Relaxed surfaces of InAlN2 (Pna21)

Miller indices refer to the conventional cell with roughly a = 5.8 Å, b = 6.7 Å, c = 5.4 Å. A slab's termination, or an adsorbate's site, needn't be the most stable one. Unless it was free, the lattice is the bulk crystal's, which may come from another functional.

A (100) slab (8 Al, 8 In and 16 N atoms), relaxed in r2SCAN:
32
Lattice="5.3594 0 0 0 6.6458 0 0 0 24.1017" pbc="T T F"
N 4.844 0.955 7.229
In 2.804 0.875 7.386
N 4.544 4.005 7.466
Al 2.807 4.138 7.693
Al 5.331 2.495 8.137
N 1.864 2.631 8.109
In 5.332 5.798 8.179
N 2.135 5.712 8.353
N 4.852 2.342 10.037
In 2.685 2.474 10.177
Al 2.699 5.825 10.222
N 4.57 5.961 10.273
N 1.886 0.677 10.986
Al 0 0.825 11.045
In 5.342 4.149 11.096
N 2.163 4.298 11.207
N 4.843 0.975 12.894
In 2.663 0.826 13.005
N 4.566 4 13.116
Al 2.68 4.148 13.057
N 1.891 2.638 13.828
Al 0.019 2.502 13.88
In 0.005 5.796 13.924
N 2.173 5.665 14.064
N 4.815 2.389 15.748
In 2.652 2.475 15.923
Al 2.651 5.818 15.964
N 4.544 5.954 15.993
Al 0.127 0.815 16.409
N 1.864 0.682 16.636
In 0.124 4.198 16.715
N 2.165 4.278 16.873

A (120) slab (16 Al, 16 In and 32 N atoms), relaxed in r2SCAN:
64
Lattice="5.3594 0 0 0 13.2199 0 0 0 24.3018" pbc="T T F"
N 1.879 11.502 7.191
N 2.173 1.811 7.345
N 1.85 8.027 7.457
In 0.139 1.65 7.565
In 0.117 4.997 7.574
N 2.157 4.959 7.624
Al 0.12 8.228 7.682
Al 0.179 11.484 7.667
N 4.806 9.871 8.149
In 2.649 9.817 8.154
In 2.666 13.155 8.179
Al 2.664 3.321 8.297
Al 2.644 6.611 8.289
N 4.537 6.771 8.256
N 4.814 13.017 8.383
N 4.559 3.31 8.502
N 1.888 3.211 10.061
N 2.17 6.741 10.186
Al 0.009 13.15 10.248
Al 0.013 3.22 10.253
In 0.004 6.589 10.326
In 0.009 9.918 10.328
N 1.88 12.984 10.274
N 2.172 9.901 10.399
N 4.836 1.576 11.007
In 2.66 4.87 11.144
N 4.559 11.715 11.135
In 2.657 1.544 11.157
Al 2.677 8.262 11.184
Al 2.671 11.554 11.181
N 4.837 4.726 11.27
N 4.562 8.252 11.395
N 1.882 8.165 12.906
N 2.158 11.691 13.032
In 5.337 1.653 13.145
Al 5.351 4.864 13.12
Al 5.357 8.156 13.118
N 1.879 4.702 13.166
In 5.339 11.547 13.158
N 2.156 1.621 13.295
N 4.852 6.516 13.903
N 4.56 3.433 14.028
In 2.689 6.499 13.973
In 2.683 9.828 13.976
Al 2.693 13.197 14.049
Al 2.689 3.267 14.054
N 4.85 9.676 14.116
N 4.568 13.207 14.241
N 1.88 13.107 15.8
N 2.135 3.4 15.918
N 1.857 9.647 16.046
Al 5.324 9.807 16.013
Al 5.344 13.096 16.005
In 5.346 3.262 16.123
In 5.328 6.6 16.148
N 2.126 6.547 16.152
Al 2.859 4.934 16.635
Al 2.8 8.189 16.62
In 2.819 1.548 16.737
In 2.797 11.42 16.727
N 4.837 11.458 16.678
N 4.53 8.39 16.845
N 4.853 1.386 16.957
N 4.558 4.915 17.111

A (110) slab (12 Al, 12 In and 24 N atoms), relaxed in r2SCAN with the first 16 atoms held:
48
Lattice="5.3594 0 0 0 8.7645 0 0 0 26.5952" pbc="T T F"
In 5.358 3.441 11.503
N 2.175 3.373 11.663
Al 2.693 1.555 11.867
N 4.578 1.504 12.035
Al 0.014 6.504 12.526
N 1.898 6.33 12.552
N 4.578 4.846 12.93
Al 2.693 4.672 12.955
N 1.898 0.908 13.446
Al 0.014 0.856 13.614
N 4.854 7.803 13.819
In 2.678 7.735 13.978
N 2.175 4.197 14.721
In 5.358 4.029 14.765
In 2.678 2.108 15.049
N 4.854 1.939 15.093
In 0.084 8.336 7.313
N 2.134 8.424 7.321
N 4.536 6.523 7.699
Al 2.783 6.82 7.791
N 1.856 2.601 8.232
Al 2.648 0.986 8.532
N 4.549 1.11 8.532
Al 0.113 2.689 8.487
N 1.88 5.935 9.118
Al 5.356 5.874 9.226
N 4.82 4.077 9.494
In 2.658 3.982 9.562
In 0.002 0.278 10.446
N 2.184 0.467 10.381
In 2.676 7.149 10.744
N 4.857 6.959 10.753
In 5.35 7.176 15.833
N 2.174 7.112 15.994
Al 2.702 5.296 16.188
N 4.586 5.243 16.364
N 1.881 1.307 16.898
Al 5.356 1.506 16.901
Al 2.684 8.42 17.31
N 4.563 8.602 17.269
N 1.893 4.646 17.821
Al 5.356 4.576 18.009
N 4.842 2.798 18.124
In 2.788 2.744 18.156
In 0.1 7.693 18.986
N 2.153 7.944 19.044
In 2.805 5.978 19.246
N 4.851 5.732 19.414

A (210) slab (16 Al, 16 In and 32 N atoms), relaxed in r2SCAN with the first 25 atoms held:
64
Lattice="5.3594 0 0 0 14.4677 0 0 0 24.3251" pbc="T T F"
N 2.175 9.956 10.144
N 4.854 13.667 10.362
In 2.678 13.841 10.371
In 5.358 1.291 10.676
N 2.175 1.465 10.685
N 4.854 5.176 10.903
In 2.678 5.063 11.035
N 1.898 7.071 11.107
Al 0.014 6.971 11.252
Al 2.693 10.809 11.766
N 4.578 10.983 11.794
N 1.898 12.512 11.878
Al 0.014 12.686 11.906
Al 2.693 2.056 12.419
N 4.578 1.956 12.565
In 5.358 3.964 12.637
N 2.175 3.851 12.769
N 4.854 7.562 12.987
In 2.678 7.736 12.996
In 5.358 9.654 13.3
N 2.175 9.827 13.309
N 4.854 13.538 13.528
N 1.898 0.965 13.732
In 2.678 13.425 13.66
Al 0.014 0.866 13.877
N 4.536 14.158 7.302
In 0.063 1.543 7.5
N 2.126 1.604 7.541
Al 2.784 14.403 7.457
N 4.838 5.345 7.748
In 2.784 5.57 7.875
In 0.12 7.289 8.148
N 2.175 7.584 8.063
N 4.839 11.249 8.333
N 1.873 13.122 8.425
In 2.784 11.197 8.492
Al 5.334 13.024 8.541
Al 2.677 2.465 9.1
N 4.567 2.631 9.14
N 1.888 4.168 9.226
Al 0.003 4.332 9.24
Al 2.697 8.165 9.777
N 4.578 8.07 9.929
In 0.006 10.075 9.996
Al 2.676 4.694 14.418
N 4.556 4.872 14.421
N 1.885 6.401 14.517
Al 5.358 6.565 14.559
Al 2.67 10.388 15.107
N 4.553 10.286 15.218
In 5.344 12.265 15.325
N 2.152 12.184 15.388
N 4.826 1.525 15.638
In 2.65 1.682 15.72
In 0.109 3.57 15.804
N 2.163 3.72 15.91
In 2.75 7.434 16.185
N 4.814 7.366 16.153
Al 0.105 9.041 16.213
N 1.859 9.295 16.365
Al 2.764 13.275 16.76
Al 0.095 0.284 16.869
N 4.523 13.244 17.008
N 1.85 0.299 17.116

A (320) slab (28 Al, 28 In and 56 N atoms), relaxed in r2SCAN with the first 60 atoms held:
112
Lattice="5.3594 0 0 0 22.9803 0 0 0 25.9209" pbc="T T F"
In 2.678 3.296 10.411
Al 0.014 5.217 10.409
N 1.898 10.792 10.397
Al 0.014 10.968 10.405
N 4.854 20.375 10.412
In 2.678 20.548 10.401
Al 2.693 9.088 10.481
N 4.578 9.264 10.489
Al 2.693 14.84 10.477
In 5.358 16.76 10.475
In 5.358 22.488 10.485
N 2.175 22.662 10.474
N 4.578 14.757 10.633
N 2.175 16.663 10.619
N 4.854 12 11.919
N 1.898 13.906 11.906
N 1.898 19.4 12.05
Al 2.693 0.467 12.13
In 5.358 2.387 12.127
N 4.854 6.001 12.065
In 2.678 6.175 12.054
In 5.358 8.115 12.137
N 2.175 8.289 12.126
In 2.678 11.903 12.063
Al 0.014 13.824 12.061
Al 2.693 17.695 12.133
N 4.578 17.871 12.141
Al 0.014 19.575 12.057
N 4.578 0.384 12.285
N 2.175 2.29 12.272
N 4.854 20.608 13.572
N 1.898 22.513 13.558
N 1.898 5.027 13.702
Al 0.014 5.202 13.71
N 4.854 14.609 13.717
In 2.678 14.782 13.706
In 2.678 20.511 13.716
Al 0.014 22.431 13.714
Al 2.693 3.322 13.786
N 4.578 3.498 13.794
Al 2.693 9.074 13.782
In 5.358 10.994 13.78
In 5.358 16.723 13.789
N 2.175 16.896 13.778
N 4.578 8.992 13.938
N 2.175 10.897 13.924
N 4.854 6.235 15.224
N 1.898 8.14 15.211
N 4.854 0.236 15.37
In 2.678 0.409 15.359
In 5.358 2.35 15.442
N 2.175 2.523 15.431
In 2.678 6.138 15.368
Al 0.014 8.058 15.366
Al 2.693 11.93 15.438
N 4.578 12.105 15.446
N 1.898 13.634 15.355
Al 0.014 13.81 15.362
Al 2.693 17.681 15.435
In 5.358 19.602 15.432
N 4.532 20.508 7.326
In 0.074 22.358 7.307
N 2.126 22.439 7.345
Al 2.782 20.775 7.454
N 1.872 19.604 8.552
N 4.839 17.733 8.682
Al 5.336 19.518 8.681
Al 2.65 0.557 8.765
N 4.552 0.692 8.773
N 1.874 2.205 8.812
N 4.846 11.79 8.793
N 2.179 14.052 8.842
In 2.783 17.701 8.836
In 2.79 12.027 8.884
Al 0.127 2.247 9.039
N 4.558 6.144 9.011
In 0.088 8.014 8.963
N 2.152 8.085 8.996
In 0.122 13.771 8.954
Al 2.8 6.411 9.121
N 4.831 3.407 10.302
N 1.89 5.29 10.258
N 4.584 17.598 15.596
N 2.176 19.505 15.576
N 4.857 14.84 16.828
In 2.802 14.792 16.873
N 1.895 16.721 16.906
N 4.834 8.924 17.037
In 0.126 10.975 16.971
N 2.182 11.14 17.042
N 1.886 22.239 17.03
In 2.659 9.09 17.099
Al 5.358 16.612 17.07
Al 2.682 20.539 17.122
N 4.563 20.704 17.112
Al 5.356 22.397 17.055
Al 2.67 3.29 17.152
N 2.156 5.107 17.23
In 5.348 5.18 17.158
N 4.555 3.203 17.27
Al 0.105 2.08 18.403
Al 0.102 7.832 18.402
N 4.813 0.412 18.537
N 1.859 2.352 18.528
Al 2.769 6.353 18.464
In 2.751 0.483 18.562
N 1.857 7.877 18.644
In 2.809 17.761 18.558
In 0.102 19.48 18.622
N 4.528 6.351 18.712
N 4.853 17.474 18.676
N 2.153 19.729 18.729

A (010) slab (8 Al, 8 In and 16 N atoms), relaxed in r2SCAN:
32
Lattice="5.3594 0 0 0 5.714 0 0 0 26.2628" pbc="T T F"
N 2.145 3.431 7.179
In 0.092 3.52 7.421
N 4.538 5.382 7.468
Al 2.787 5.069 7.576
N 1.873 0.346 8.828
Al 5.346 0.455 8.942
In 2.681 2.317 8.921
N 4.843 2.276 9.105
N 4.852 5.136 10.494
Al 0.009 3.302 10.635
In 2.671 5.192 10.676
N 1.893 3.193 10.772
N 4.57 2.525 12.15
In 5.35 0.527 12.293
Al 2.686 2.428 12.293
N 2.167 0.603 12.455
N 2.167 3.46 13.808
In 5.35 3.384 13.97
Al 2.686 5.285 13.969
N 4.57 5.382 14.113
N 1.893 0.336 15.491
Al 0.009 0.445 15.628
In 2.671 2.335 15.587
N 4.852 2.279 15.769
N 4.843 5.133 17.158
Al 5.346 3.312 17.321
In 2.681 5.174 17.342
N 1.873 3.203 17.435
Al 2.787 2.212 18.687
In 0.092 0.663 18.842
N 4.538 2.525 18.795
N 2.145 0.574 19.084

A (320) slab (28 Al, 28 In and 56 N atoms), relaxed in r2SCAN:
112
Lattice="5.3594 0 0 0 22.9803 0 0 0 24.6342" pbc="T T F"
N 4.815 17.686 7.227
N 1.867 19.59 7.153
N 1.846 2.195 7.328
N 4.529 0.662 7.408
N 4.831 11.778 7.357
N 2.166 14.041 7.399
In 2.755 17.725 7.376
N 4.537 6.185 7.547
In 0.072 8.052 7.515
N 2.133 8.134 7.545
In 2.779 12.023 7.454
In 0.115 13.752 7.519
Al 0.088 2.189 7.583
Al 0.145 19.321 7.554
Al 2.769 0.708 7.651
Al 2.786 6.467 7.689
N 4.837 3.426 8.829
N 1.877 5.347 8.824
In 2.667 3.369 8.881
Al 5.35 5.245 8.921
N 4.835 20.363 8.946
In 2.67 20.526 8.874
Al 2.673 9.124 9.029
N 1.88 10.821 8.979
Al 5.356 10.971 8.971
Al 2.68 14.818 9.034
In 5.35 16.698 9.042
In 5.344 22.458 8.958
N 2.155 22.619 9.036
N 4.563 9.272 9.051
N 4.561 14.72 9.205
N 2.161 16.632 9.171
N 4.848 11.979 10.53
N 1.885 13.903 10.497
N 4.852 6.003 10.639
N 1.889 19.397 10.58
Al 0.006 19.561 10.615
Al 2.692 0.474 10.69
In 5.355 2.387 10.69
In 2.673 6.194 10.673
In 5.349 8.125 10.722
N 2.171 8.316 10.714
In 2.669 11.904 10.676
Al 0.003 13.802 10.663
Al 2.681 17.691 10.685
N 4.565 17.861 10.703
N 4.58 0.374 10.81
N 2.178 2.309 10.799
N 4.845 20.609 12.107
N 1.893 22.519 12.11
In 2.668 20.513 12.237
Al 0.006 22.43 12.248
Al 2.685 3.316 12.339
N 4.57 3.5 12.35
N 1.89 5.025 12.284
Al 0.005 5.208 12.295
N 4.836 14.607 12.301
In 2.662 14.786 12.285
In 5.342 16.719 12.349
N 2.156 16.898 12.334
Al 2.686 9.075 12.386
In 5.348 10.992 12.397
N 4.572 8.986 12.525
N 2.166 10.896 12.527
N 4.858 6.216 13.835
N 1.9 8.15 13.824
N 4.851 0.208 13.92
In 2.67 0.4 13.912
In 2.675 6.138 13.944
Al 0.013 8.051 13.944
N 1.885 13.644 13.931
Al 0.002 13.814 13.949
In 5.353 2.331 13.961
N 2.172 2.522 13.995
Al 2.686 11.944 14.02
Al 2.682 17.703 13.971
In 5.348 19.601 13.958
N 4.569 12.108 14.054
N 4.564 17.602 14.138
N 2.168 19.526 14.104
N 1.881 16.785 15.429
N 4.84 14.873 15.464
N 4.835 8.886 15.598
In 2.671 14.807 15.592
Al 0 16.687 15.6
N 1.883 22.233 15.584
Al 5.353 22.381 15.605
Al 2.671 3.28 15.713
In 2.665 9.047 15.676
N 2.156 11.142 15.688
Al 2.676 20.534 15.664
N 4.56 20.684 15.656
N 4.556 3.178 15.81
N 2.158 5.099 15.805
In 5.347 5.156 15.753
In 5.349 10.979 15.76
Al 0.106 2.058 16.946
Al 0.09 7.817 16.983
N 4.813 0.391 17.09
In 2.751 0.472 17.119
N 1.857 2.339 17.087
Al 2.767 6.335 17.052
Al 2.825 12.184 17.08
In 2.794 17.753 17.115
N 1.849 7.863 17.226
N 4.846 17.464 17.236
In 0.099 19.482 17.18
N 4.525 6.33 17.306
In 0.075 13.78 17.258
N 2.151 19.727 17.277
N 2.135 13.819 17.407
N 4.547 11.915 17.481

A (100) slab (12 Al, 12 In and 24 N atoms), relaxed in r2SCAN with the first 22 atoms held:
48
Lattice="5.3594 0 0 0 6.6458 0 0 0 29.8157" pbc="T T F"
Al 0.014 0.834 11.057
In 5.358 4.144 11.141
N 2.175 4.3 11.218
N 4.854 0.977 12.884
In 2.678 0.821 12.961
Al 2.693 4.157 13.045
N 4.578 4.009 13.139
N 1.898 2.637 13.82
Al 0.014 2.488 13.914
In 5.358 5.825 13.998
N 2.175 5.669 14.075
N 4.854 2.346 15.741
In 2.678 2.502 15.818
Al 2.693 5.811 15.902
N 4.578 5.96 15.996
N 1.898 0.686 16.677
Al 0.014 0.834 16.771
In 5.358 4.144 16.855
N 2.175 4.3 16.932
N 4.854 0.977 18.598
In 2.678 0.821 18.675
Al 2.693 4.157 18.759
N 4.862 0.953 7.243
In 2.82 0.873 7.39
N 4.561 4.005 7.463
Al 2.823 4.138 7.685
Al 5.347 2.498 8.143
N 1.881 2.633 8.109
In 5.346 5.794 8.197
N 2.152 5.708 8.355
N 4.872 2.351 10.045
In 2.706 2.484 10.168
Al 2.718 5.822 10.218
N 4.589 5.957 10.287
N 1.9 0.682 10.969
N 4.58 4.004 18.846
N 1.909 2.634 19.529
Al 0.038 2.499 19.597
In 0.026 5.807 19.647
N 2.192 5.674 19.771
N 4.832 2.386 21.461
In 2.667 2.471 21.619
Al 2.667 5.821 21.672
N 4.561 5.956 21.707
Al 0.144 0.815 22.131
N 1.882 0.682 22.352
In 0.14 4.196 22.426
N 2.182 4.275 22.572

A (120) slab (24 Al, 24 In and 48 N atoms), relaxed in r2SCAN with the first 32 atoms held:
96
Lattice="5.3594 0 0 0 13.2199 0 0 0 30.0467" pbc="T T F"
N 1.898 8.158 12.915
N 2.175 11.684 13.042
In 5.358 1.634 13.121
Al 0.014 4.864 13.084
Al 0.014 8.165 13.091
In 5.358 11.539 13.138
N 1.898 4.708 13.165
N 2.175 1.622 13.295
N 4.854 6.515 13.879
N 4.578 3.429 14.009
In 2.678 9.817 14.036
Al 2.693 3.273 14.09
In 2.678 6.503 14.053
N 4.854 9.673 14.132
Al 2.693 13.192 14.084
N 4.578 13.199 14.259
N 1.898 13.098 15.787
N 2.175 3.404 15.914
In 5.358 3.259 16.011
In 5.358 6.574 15.994
N 1.898 9.647 16.038
Al 0.014 9.803 15.957
Al 0.014 13.104 15.963
N 2.175 6.562 16.167
N 4.854 11.454 16.752
In 2.678 1.537 16.909
N 4.578 8.369 16.881
In 2.678 11.442 16.925
N 4.854 1.392 17.005
Al 2.693 4.912 16.956
Al 2.693 8.213 16.962
N 4.578 4.918 17.132
N 1.886 11.502 7.192
N 2.179 1.809 7.348
N 1.856 8.028 7.453
In 0.144 1.647 7.558
In 0.122 4.996 7.567
N 2.163 4.959 7.621
Al 0.126 8.228 7.673
Al 0.185 11.484 7.66
N 4.811 9.871 8.142
N 4.543 6.771 8.247
In 2.653 9.816 8.159
In 2.671 13.154 8.185
Al 2.67 3.321 8.299
Al 2.649 6.612 8.287
N 4.82 13.014 8.382
N 4.566 3.309 8.497
N 1.898 3.214 10.062
Al 0.023 3.221 10.244
N 2.18 6.744 10.182
Al 0.018 13.148 10.242
In 0.015 6.594 10.312
In 0.019 9.919 10.315
N 1.888 12.981 10.279
N 2.18 9.899 10.399
N 4.843 1.575 11.001
N 4.567 11.713 11.135
In 2.662 1.546 11.164
In 2.666 4.878 11.154
Al 2.682 8.26 11.197
Al 2.676 11.55 11.195
N 4.846 4.729 11.256
N 4.571 8.256 11.386
N 1.892 4.82 18.66
Al 0.002 4.816 18.85
N 2.166 8.347 18.791
N 1.887 1.363 18.912
Al 5.355 1.527 18.851
In 5.345 8.198 18.893
In 5.342 11.53 18.883
N 2.163 11.501 19.046
N 4.86 3.177 19.648
In 2.699 3.157 19.732
In 2.695 6.483 19.735
N 4.568 0.095 19.768
Al 2.703 9.855 19.803
Al 2.698 13.149 19.804
N 4.86 6.332 19.865
N 4.578 9.862 19.985
N 1.886 9.768 21.55
N 2.14 0.062 21.665
Al 5.35 9.755 21.748
N 1.863 6.305 21.799
Al 5.329 6.465 21.76
N 2.131 3.206 21.904
In 5.333 3.26 21.887
In 5.351 13.142 21.861
Al 2.865 1.593 22.387
Al 2.805 4.848 22.374
N 4.842 8.117 22.426
In 2.802 8.081 22.48
In 2.823 11.429 22.489
N 4.536 5.048 22.593
N 4.858 11.267 22.699
N 4.566 1.574 22.855

A (110) slab (20 Al, 20 In and 40 N atoms), relaxed in r2SCAN with the first 32 atoms held:
80
Lattice="5.3594 0 0 0 8.7645 0 0 0 35.2607" pbc="T T F"
N 1.898 0.908 13.446
Al 0.014 0.856 13.614
N 4.854 7.803 13.819
In 2.678 7.735 13.978
N 2.175 4.197 14.721
In 5.358 4.029 14.765
In 2.678 2.108 15.049
N 4.854 1.939 15.093
In 5.358 7.166 15.835
N 2.175 7.098 15.995
Al 2.693 5.28 16.2
N 4.578 5.229 16.368
N 1.898 1.291 16.884
Al 0.014 1.465 16.859
Al 2.693 8.397 17.288
N 4.578 8.571 17.262
N 1.898 4.633 17.779
Al 0.014 4.582 17.947
N 4.854 2.764 18.151
In 2.678 2.696 18.311
In 5.358 7.754 19.098
N 2.175 7.923 19.054
N 4.854 5.665 19.425
In 2.678 5.833 19.382
In 5.358 2.127 20.168
N 2.175 2.059 20.328
Al 2.693 0.241 20.532
N 4.578 0.19 20.701
N 1.898 5.016 21.217
Al 0.014 5.19 21.192
Al 2.693 3.358 21.621
N 4.578 3.532 21.595
In 0.085 8.325 7.314
N 2.136 8.416 7.318
N 4.537 6.512 7.706
Al 2.784 6.815 7.796
N 1.858 2.595 8.229
Al 2.65 0.978 8.527
N 4.551 1.103 8.53
Al 0.117 2.682 8.501
N 1.88 5.931 9.123
Al 5.357 5.863 9.234
N 4.829 4.066 9.515
In 2.668 3.978 9.552
In 5.359 0.269 10.442
N 2.182 0.457 10.374
N 4.854 6.951 10.758
In 2.672 7.14 10.754
In 0.011 3.446 11.541
N 2.181 3.377 11.647
Al 2.686 1.556 11.848
N 4.578 1.497 12.022
Al 0.011 6.499 12.53
N 1.891 6.32 12.569
Al 2.69 4.66 12.949
N 4.572 4.848 12.94
N 1.898 8.356 22.106
Al 0.014 8.312 22.278
N 4.855 6.496 22.477
In 2.681 6.42 22.639
N 2.175 2.892 23.401
In 5.349 2.723 23.452
N 4.861 0.624 23.749
In 2.688 0.796 23.685
In 5.354 5.875 24.494
N 2.177 5.808 24.657
Al 2.703 3.995 24.86
N 4.588 3.945 25.039
N 1.89 0.004 25.547
Al 0.005 0.2 25.561
N 4.57 7.298 25.932
Al 2.69 7.118 25.971
N 1.899 3.346 26.493
Al 0.004 3.275 26.681
In 2.796 1.441 26.805
N 4.851 1.495 26.78
In 0.108 6.39 27.65
N 2.161 6.645 27.705
In 2.814 4.679 27.916
N 4.859 4.43 28.086
